Relaxed structures from a DFT study of Cl2 adsorbed on Mo(110), with half a layer of O in threefold hollows (2×1)

They can include metastable forms and reference structures, such as a clean host or a free molecule. Learned potentials proposed many of the starting structures, and made any amorphous part.

A slab (Cl2Mo64O8), relaxed in r2SCAN+rVV10 with the first 32 atoms held:
74
Lattice="10.8912 0 0 -3.6304 10.2683 0 0 0 25" pbc="T T F"
Mo 0.908 1.284 5
Mo 3.63 1.284 5
Mo 6.353 1.284 5
Mo 9.076 1.284 5
Mo 0 3.851 5
Mo 2.723 3.851 5
Mo 5.446 3.851 5
Mo 8.168 3.851 5
Mo -0.908 6.418 5
Mo 1.815 6.418 5
Mo 4.538 6.418 5
Mo 7.261 6.418 5
Mo -1.815 8.985 5
Mo 0.908 8.985 5
Mo 3.63 8.985 5
Mo 6.353 8.985 5
Mo 0 0 7.223
Mo 2.723 0 7.223
Mo 5.446 0 7.223
Mo 8.168 0 7.223
Mo -0.908 2.567 7.223
Mo 1.815 2.567 7.223
Mo 4.538 2.567 7.223
Mo 7.261 2.567 7.223
Mo -1.815 5.134 7.223
Mo 0.908 5.134 7.223
Mo 3.63 5.134 7.223
Mo 6.353 5.134 7.223
Mo -2.723 7.701 7.223
Mo 0 7.701 7.223
Mo 2.723 7.701 7.223
Mo 5.446 7.701 7.223
Mo 3.613 1.296 9.4
Mo 2.708 3.857 9.403
Mo 1.796 6.438 9.415
Mo 0.883 8.998 9.417
Mo 6.341 9 9.425
Mo 0.894 1.298 9.482
Mo 6.338 1.28 9.462
Mo 9.053 1.305 9.45
Mo 5.443 3.844 9.46
Mo -0.019 3.869 9.499
Mo 8.154 3.862 9.483
Mo -0.929 6.429 9.514
Mo 4.536 6.425 9.469
Mo 7.254 6.424 9.454
Mo -1.816 9.002 9.465
Mo 3.625 8.992 9.477
Mo 5.339 0.106 11.603
Mo 10.791 0.058 11.636
Mo 4.447 2.663 11.599
Mo 3.515 5.214 11.588
Mo 2.598 7.787 11.621
Mo 1.859 2.528 11.666
Mo 7.257 2.579 11.743
Mo 9.928 2.588 11.702
Mo 0.941 5.098 11.663
Mo 6.328 5.145 11.718
Mo 0.018 7.666 11.681
Mo 5.42 7.712 11.668
Mo 8.026 7.783 11.667
Mo -0.888 10.227 11.671
Mo 4.535 10.256 11.689
Mo 8.994 5.181 11.751
O 1.311 0.902 12.795
O 6.728 0.878 12.815
O 0.539 3.485 12.816
O 5.777 3.488 12.829
O -0.371 6.057 12.841
O 4.851 6.092 12.776
O -1.363 8.643 12.812
O 4.001 8.636 12.798
Cl 7.713 6.222 13.647
Cl 8.707 3.098 13.749

A slab (Cl2Mo64O8), relaxed in r2SCAN+rVV10 with the first 32 atoms held:
74
Lattice="10.8912 0 0 -3.6304 10.2683 0 0 0 25" pbc="T T F"
Mo 0.908 1.284 5
Mo 3.63 1.284 5
Mo 6.353 1.284 5
Mo 9.076 1.284 5
Mo 0 3.851 5
Mo 2.723 3.851 5
Mo 5.446 3.851 5
Mo 8.168 3.851 5
Mo -0.908 6.418 5
Mo 1.815 6.418 5
Mo 4.538 6.418 5
Mo 7.261 6.418 5
Mo -1.815 8.985 5
Mo 0.908 8.985 5
Mo 3.63 8.985 5
Mo 6.353 8.985 5
Mo 0 0 7.223
Mo 2.723 0 7.223
Mo 5.446 0 7.223
Mo 8.168 0 7.223
Mo -0.908 2.567 7.223
Mo 1.815 2.567 7.223
Mo 4.538 2.567 7.223
Mo 7.261 2.567 7.223
Mo -1.815 5.134 7.223
Mo 0.908 5.134 7.223
Mo 3.63 5.134 7.223
Mo 6.353 5.134 7.223
Mo -2.723 7.701 7.223
Mo 0 7.701 7.223
Mo 2.723 7.701 7.223
Mo 5.446 7.701 7.223
Mo 9.059 1.296 9.401
Mo 8.154 3.857 9.403
Mo 7.242 6.438 9.415
Mo 0.895 9 9.425
Mo 6.328 8.998 9.417
Mo 0.892 1.28 9.462
Mo 3.608 1.306 9.451
Mo 6.34 1.298 9.481
Mo -0.002 3.844 9.46
Mo 2.709 3.861 9.483
Mo 5.427 3.868 9.499
Mo -0.91 6.425 9.469
Mo 1.808 6.424 9.454
Mo 4.516 6.429 9.514
Mo -1.821 8.992 9.477
Mo 3.629 9.003 9.466
Mo 5.345 0.057 11.635
Mo 10.784 0.105 11.604
Mo 9.893 2.663 11.599
Mo 8.962 5.215 11.588
Mo 8.043 7.787 11.62
Mo 7.304 2.529 11.666
Mo 1.814 2.578 11.745
Mo 4.482 2.588 11.706
Mo 0.883 5.144 11.717
Mo 6.387 5.098 11.662
Mo 3.551 5.181 11.746
Mo -0.026 7.712 11.669
Mo 5.463 7.668 11.681
Mo 2.581 7.784 11.669
Mo 4.557 10.227 11.671
Mo -0.912 10.255 11.688
O 1.281 0.877 12.815
O 6.755 0.902 12.795
O 0.332 3.487 12.829
O 5.985 3.487 12.818
O -0.592 6.091 12.777
O 5.074 6.057 12.839
O -1.445 8.635 12.797
O 4.083 8.643 12.814
Cl 2.27 6.221 13.647
Cl 3.259 3.088 13.757

A slab (Cl2Mo64O8), relaxed in r2SCAN+rVV10 with the first 32 atoms held:
74
Lattice="10.8912 0 0 -3.6304 10.2683 0 0 0 25" pbc="T T F"
Mo 0.908 1.284 5
Mo 3.63 1.284 5
Mo 6.353 1.284 5
Mo 9.076 1.284 5
Mo 0 3.851 5
Mo 2.723 3.851 5
Mo 5.446 3.851 5
Mo 8.168 3.851 5
Mo -0.908 6.418 5
Mo 1.815 6.418 5
Mo 4.538 6.418 5
Mo 7.261 6.418 5
Mo -1.815 8.985 5
Mo 0.908 8.985 5
Mo 3.63 8.985 5
Mo 6.353 8.985 5
Mo 0 0 7.223
Mo 2.723 0 7.223
Mo 5.446 0 7.223
Mo 8.168 0 7.223
Mo -0.908 2.567 7.223
Mo 1.815 2.567 7.223
Mo 4.538 2.567 7.223
Mo 7.261 2.567 7.223
Mo -1.815 5.134 7.223
Mo 0.908 5.134 7.223
Mo 3.63 5.134 7.223
Mo 6.353 5.134 7.223
Mo -2.723 7.701 7.223
Mo 0 7.701 7.223
Mo 2.723 7.701 7.223
Mo 5.446 7.701 7.223
Mo 3.606 1.297 9.417
Mo 9.064 1.299 9.425
Mo 2.706 3.863 9.4
Mo 1.8 6.424 9.403
Mo 0.888 9.005 9.415
Mo 0.907 1.301 9.465
Mo 6.348 1.291 9.477
Mo 5.43 3.847 9.462
Mo -0.013 3.865 9.482
Mo 8.146 3.872 9.45
Mo -0.928 6.436 9.5
Mo 4.535 6.411 9.46
Mo 7.247 6.429 9.483
Mo -1.837 8.996 9.514
Mo 3.628 8.992 9.469
Mo 6.346 8.991 9.454
Mo 5.32 0.086 11.621
Mo 9.883 2.626 11.636
Mo 4.432 2.672 11.603
Mo 3.54 5.23 11.599
Mo 2.607 7.781 11.588
Mo 8.143 0.011 11.669
Mo 10.749 0.081 11.666
Mo 1.835 2.525 11.671
Mo 7.257 2.554 11.689
Mo 0.952 5.095 11.666
Mo 6.348 5.146 11.742
Mo 9.021 5.154 11.701
Mo 0.032 7.665 11.663
Mo 5.419 7.712 11.718
Mo -0.89 10.232 11.681
Mo 8.085 7.748 11.754
O 1.36 0.941 12.812
O 6.724 0.934 12.798
O 5.821 3.446 12.815
O 0.404 3.468 12.795
O -0.368 6.051 12.816
O 4.869 6.055 12.83
O -1.278 8.624 12.842
O 3.943 8.659 12.776
Cl 6.804 8.795 13.648
Cl 7.8 5.676 13.745

A slab (Cl2Mo64O8), relaxed in r2SCAN+rVV10 with the first 32 atoms held:
74
Lattice="10.8912 0 0 -3.6304 10.2683 0 0 0 25" pbc="T T F"
Mo 0.908 1.284 5
Mo 3.63 1.284 5
Mo 6.353 1.284 5
Mo 9.076 1.284 5
Mo 0 3.851 5
Mo 2.723 3.851 5
Mo 5.446 3.851 5
Mo 8.168 3.851 5
Mo -0.908 6.418 5
Mo 1.815 6.418 5
Mo 4.538 6.418 5
Mo 7.261 6.418 5
Mo -1.815 8.985 5
Mo 0.908 8.985 5
Mo 3.63 8.985 5
Mo 6.353 8.985 5
Mo 0 0 7.223
Mo 2.723 0 7.223
Mo 5.446 0 7.223
Mo 8.168 0 7.223
Mo -0.908 2.567 7.223
Mo 1.815 2.567 7.223
Mo 4.538 2.567 7.223
Mo 7.261 2.567 7.223
Mo -1.815 5.134 7.223
Mo 0.908 5.134 7.223
Mo 3.63 5.134 7.223
Mo 6.353 5.134 7.223
Mo -2.723 7.701 7.223
Mo 0 7.701 7.223
Mo 2.723 7.701 7.223
Mo 5.446 7.701 7.223
Mo 9.059 1.296 9.401
Mo 8.154 3.857 9.403
Mo 7.242 6.438 9.415
Mo 0.895 8.999 9.426
Mo 6.328 8.997 9.417
Mo 0.892 1.28 9.463
Mo 3.608 1.306 9.451
Mo 6.34 1.299 9.481
Mo -0.002 3.843 9.46
Mo 2.709 3.86 9.483
Mo 5.428 3.868 9.499
Mo -0.91 6.425 9.469
Mo 1.808 6.425 9.454
Mo 4.516 6.429 9.513
Mo -1.82 8.992 9.477
Mo 3.628 9.003 9.466
Mo 5.345 0.058 11.634
Mo 10.783 0.105 11.603
Mo 9.893 2.663 11.6
Mo 8.963 5.215 11.588
Mo 8.043 7.787 11.62
Mo 7.304 2.529 11.666
Mo 1.815 2.578 11.746
Mo 4.481 2.589 11.708
Mo 0.884 5.143 11.718
Mo 6.388 5.099 11.661
Mo 3.552 5.183 11.742
Mo -0.026 7.711 11.668
Mo 5.464 7.669 11.681
Mo 2.581 7.784 11.67
Mo 4.556 10.228 11.671
Mo -0.912 10.254 11.688
O 1.28 0.876 12.815
O 6.755 0.903 12.795
O 0.333 3.487 12.829
O 5.984 3.489 12.818
O -0.591 6.091 12.777
O 5.074 6.057 12.837
O -1.444 8.635 12.797
O 4.083 8.643 12.814
Cl 2.272 6.217 13.646
Cl 3.259 3.069 13.763

A slab (Cl2Mo64O8), relaxed in r2SCAN+rVV10 with the first 32 atoms held:
74
Lattice="10.8912 0 0 -3.6304 10.2683 0 0 0 25" pbc="T T F"
Mo 0.908 1.284 5
Mo 3.63 1.284 5
Mo 6.353 1.284 5
Mo 9.076 1.284 5
Mo 0 3.851 5
Mo 2.723 3.851 5
Mo 5.446 3.851 5
Mo 8.168 3.851 5
Mo -0.908 6.418 5
Mo 1.815 6.418 5
Mo 4.538 6.418 5
Mo 7.261 6.418 5
Mo -1.815 8.985 5
Mo 0.908 8.985 5
Mo 3.63 8.985 5
Mo 6.353 8.985 5
Mo 0 0 7.223
Mo 2.723 0 7.223
Mo 5.446 0 7.223
Mo 8.168 0 7.223
Mo -0.908 2.567 7.223
Mo 1.815 2.567 7.223
Mo 4.538 2.567 7.223
Mo 7.261 2.567 7.223
Mo -1.815 5.134 7.223
Mo 0.908 5.134 7.223
Mo 3.63 5.134 7.223
Mo 6.353 5.134 7.223
Mo -2.723 7.701 7.223
Mo 0 7.701 7.223
Mo 2.723 7.701 7.223
Mo 5.446 7.701 7.223
Mo 3.612 1.304 9.415
Mo 2.698 3.863 9.417
Mo 8.156 3.865 9.425
Mo 1.798 6.43 9.401
Mo 0.894 8.991 9.403
Mo 0.886 1.294 9.514
Mo 6.351 1.291 9.469
Mo 9.07 1.291 9.454
Mo -0.001 3.868 9.466
Mo 5.44 3.858 9.477
Mo -0.921 6.432 9.481
Mo 4.523 6.414 9.463
Mo 7.239 6.44 9.451
Mo -1.833 9.002 9.499
Mo 3.629 8.978 9.46
Mo 6.34 8.995 9.483
Mo 5.332 0.081 11.588
Mo 4.413 2.652 11.62
Mo 3.523 5.239 11.603
Mo 8.976 5.191 11.635
Mo 2.632 7.797 11.599
Mo 8.143 0.01 11.717
Mo 10.811 0.045 11.746
Mo 1.833 2.532 11.681
Mo 7.235 2.578 11.669
Mo 9.842 2.649 11.669
Mo 0.926 5.093 11.671
Mo 6.349 5.121 11.688
Mo 0.044 7.662 11.666
Mo 5.443 7.712 11.744
Mo 8.113 7.723 11.704
Mo -0.873 10.232 11.662
O 1.444 0.922 12.839
O 6.668 0.957 12.777
O 0.453 3.508 12.814
O 5.817 3.502 12.797
O -0.506 6.036 12.795
O 4.911 6.011 12.815
O -1.275 8.62 12.817
O 3.963 8.622 12.829
Cl 9.531 1.085 13.646
Cl 6.891 8.221 13.754

A slab (Cl2Mo64O8), relaxed in rev-vdW-DF2 with the first 32 atoms held:
74
Lattice="10.9054 0 0 -3.6351 10.2817 0 0 0 25.0325" pbc="T T F"
Mo 0.909 1.286 5.006
Mo 3.635 1.286 5.006
Mo 6.361 1.286 5.006
Mo 9.088 1.286 5.006
Mo 0 3.856 5.006
Mo 2.727 3.856 5.006
Mo 5.453 3.856 5.006
Mo 8.179 3.856 5.006
Mo -0.909 6.426 5.006
Mo 1.817 6.426 5.006
Mo 4.544 6.426 5.006
Mo 7.27 6.426 5.006
Mo -1.817 8.997 5.006
Mo 0.909 8.997 5.006
Mo 3.635 8.997 5.006
Mo 6.361 8.997 5.006
Mo 0 0 7.232
Mo 2.727 0 7.232
Mo 5.453 0 7.232
Mo 8.179 0 7.232
Mo -0.909 2.57 7.232
Mo 1.817 2.57 7.232
Mo 4.544 2.57 7.232
Mo 7.27 2.57 7.232
Mo -1.817 5.141 7.232
Mo 0.909 5.141 7.232
Mo 3.635 5.141 7.232
Mo 6.361 5.141 7.232
Mo -2.727 7.711 7.232
Mo 0 7.711 7.232
Mo 2.727 7.711 7.232
Mo 5.453 7.711 7.232
Mo 3.613 1.3 9.414
Mo 2.708 3.871 9.42
Mo 1.795 6.442 9.415
Mo 0.89 9.011 9.42
Mo 0.889 1.297 9.516
Mo 6.361 1.293 9.486
Mo 9.082 1.301 9.475
Mo -0.014 3.876 9.494
Mo 5.437 3.854 9.469
Mo 8.158 3.874 9.459
Mo -0.928 6.438 9.516
Mo 4.543 6.433 9.486
Mo 7.264 6.441 9.475
Mo -1.831 9.017 9.493
Mo 3.619 8.996 9.469
Mo 6.341 9.015 9.459
Mo 5.339 0.097 11.621
Mo 4.422 2.682 11.611
Mo 3.521 5.238 11.622
Mo 2.604 7.823 11.612
Mo 8.15 0.019 11.727
Mo 1.831 2.533 11.682
Mo 7.209 2.589 11.69
Mo 9.844 2.696 11.715
Mo 0.943 5.108 11.672
Mo 9.03 5.137 11.727
Mo 6.332 5.16 11.727
Mo 0.014 7.673 11.683
Mo 5.393 7.73 11.69
Mo 8.027 7.836 11.714
Mo -0.875 10.249 11.671
Mo 7.213 10.278 11.726
O 1.425 0.909 12.836
O 6.689 0.955 12.821
O 0.486 3.505 12.845
O 5.814 3.49 12.847
O -0.393 6.048 12.837
O 4.87 6.096 12.821
O -1.331 8.646 12.845
O 3.997 8.631 12.847
Cl 9.588 0.912 13.65
Cl 7.771 6.053 13.651

A slab (Cl2Mo64O8), relaxed in vdW-DF2 with the first 32 atoms held:
74
Lattice="11.1831 0 0 -3.7277 10.5435 0 0 0 25.67" pbc="T T F"
Mo 0.932 1.318 5.134
Mo 3.727 1.318 5.134
Mo 6.523 1.318 5.134
Mo 9.319 1.318 5.134
Mo 0 3.954 5.134
Mo 2.796 3.954 5.134
Mo 5.592 3.954 5.134
Mo 8.387 3.954 5.134
Mo -0.932 6.59 5.134
Mo 1.864 6.59 5.134
Mo 4.66 6.59 5.134
Mo 7.456 6.59 5.134
Mo -1.864 9.226 5.134
Mo 0.932 9.226 5.134
Mo 3.727 9.226 5.134
Mo 6.523 9.226 5.134
Mo 0 0 7.417
Mo 2.796 0 7.417
Mo 5.592 0 7.417
Mo 8.387 0 7.417
Mo -0.932 2.636 7.417
Mo 1.864 2.636 7.417
Mo 4.66 2.636 7.417
Mo 7.456 2.636 7.417
Mo -1.864 5.272 7.417
Mo 0.932 5.272 7.417
Mo 3.727 5.272 7.417
Mo 6.523 5.272 7.417
Mo -2.796 7.907 7.417
Mo 0 7.907 7.417
Mo 2.796 7.907 7.417
Mo 5.592 7.907 7.417
Mo 3.706 1.332 9.653
Mo 6.527 1.326 9.728
Mo 9.318 1.332 9.724
Mo -0.015 3.976 9.742
Mo 2.777 3.971 9.657
Mo 5.579 3.954 9.711
Mo 8.366 3.974 9.698
Mo 1.842 6.605 9.654
Mo 4.663 6.597 9.728
Mo 7.454 6.604 9.724
Mo -1.878 9.247 9.741
Mo 0.913 9.243 9.657
Mo 3.715 9.226 9.711
Mo 6.502 9.245 9.698
Mo 0.918 1.328 9.759
Mo -0.945 6.6 9.759
Mo 5.465 0.09 11.917
Mo 4.514 2.751 11.903
Mo 3.6 5.362 11.918
Mo 2.651 8.023 11.904
Mo 8.377 0.005 12.025
Mo 1.895 2.586 11.98
Mo 7.403 2.64 11.987
Mo 10.068 2.791 12.018
Mo 0.992 5.23 11.974
Mo 9.247 5.242 12.041
Mo 6.513 5.277 12.025
Mo 0.032 7.857 11.981
Mo 5.54 7.911 11.987
Mo 8.206 8.061 12.017
Mo -0.872 10.502 11.973
Mo 7.383 10.514 12.04
O 1.46 0.924 13.127
O 6.855 0.963 13.112
O 0.502 3.586 13.139
O 5.953 3.56 13.138
O -0.404 6.195 13.128
O 4.99 6.235 13.112
O 4.09 8.833 13.138
O -1.362 8.857 13.139
Cl 9.841 0.905 14.053
Cl 7.978 6.177 14.054

A slab (Cl2Mo64O8), relaxed in RPBE with the first 32 atoms held:
74
Lattice="10.9969 0 0 -3.6656 10.3679 0 0 0 25.2425" pbc="T T F"
Mo 0.917 1.297 5.048
Mo 3.665 1.297 5.048
Mo 6.415 1.297 5.048
Mo 9.164 1.297 5.048
Mo 0 3.888 5.048
Mo 2.749 3.888 5.048
Mo 5.499 3.888 5.048
Mo 8.247 3.888 5.048
Mo -0.917 6.48 5.048
Mo 1.833 6.48 5.048
Mo 4.582 6.48 5.048
Mo 7.331 6.48 5.048
Mo -1.833 9.072 5.048
Mo 0.917 9.072 5.048
Mo 3.665 9.072 5.048
Mo 6.415 9.072 5.048
Mo 0 0 7.293
Mo 2.749 0 7.293
Mo 5.499 0 7.293
Mo 8.247 0 7.293
Mo -0.917 2.592 7.293
Mo 1.833 2.592 7.293
Mo 4.582 2.592 7.293
Mo 7.331 2.592 7.293
Mo -1.833 5.184 7.293
Mo 0.917 5.184 7.293
Mo 3.665 5.184 7.293
Mo 6.415 5.184 7.293
Mo -2.749 7.776 7.293
Mo 0 7.776 7.293
Mo 2.749 7.776 7.293
Mo 5.499 7.776 7.293
Mo 3.644 1.31 9.493
Mo 2.73 3.903 9.497
Mo 5.484 3.887 9.548
Mo 8.227 3.907 9.543
Mo 1.811 6.495 9.494
Mo 0.897 9.087 9.497
Mo 3.651 9.072 9.548
Mo 6.394 9.09 9.543
Mo 0.9 1.306 9.596
Mo 6.416 1.303 9.566
Mo 9.16 1.31 9.561
Mo -0.014 3.908 9.577
Mo -0.933 6.49 9.596
Mo 4.583 6.487 9.566
Mo 7.326 6.494 9.561
Mo -1.846 9.092 9.576
Mo 5.389 0.096 11.709
Mo 4.46 2.708 11.697
Mo 3.555 5.28 11.71
Mo 2.628 7.891 11.698
Mo 8.221 0.008 11.832
Mo 1.849 2.55 11.775
Mo 7.269 2.6 11.789
Mo 9.928 2.727 11.808
Mo 0.954 5.149 11.767
Mo 6.388 5.193 11.832
Mo 9.107 5.175 11.832
Mo 0.017 7.734 11.776
Mo 5.437 7.784 11.789
Mo 8.097 7.909 11.807
Mo -0.878 10.332 11.766
Mo 7.274 10.359 11.831
O 1.449 0.914 12.941
O 6.743 0.948 12.926
O 0.5 3.531 12.948
O -0.384 6.097 12.941
O 4.909 6.132 12.926
O -1.332 8.715 12.948
O 5.863 3.501 12.952
O 4.03 8.686 12.952
Cl 9.673 0.893 13.787
Cl 7.841 6.077 13.788
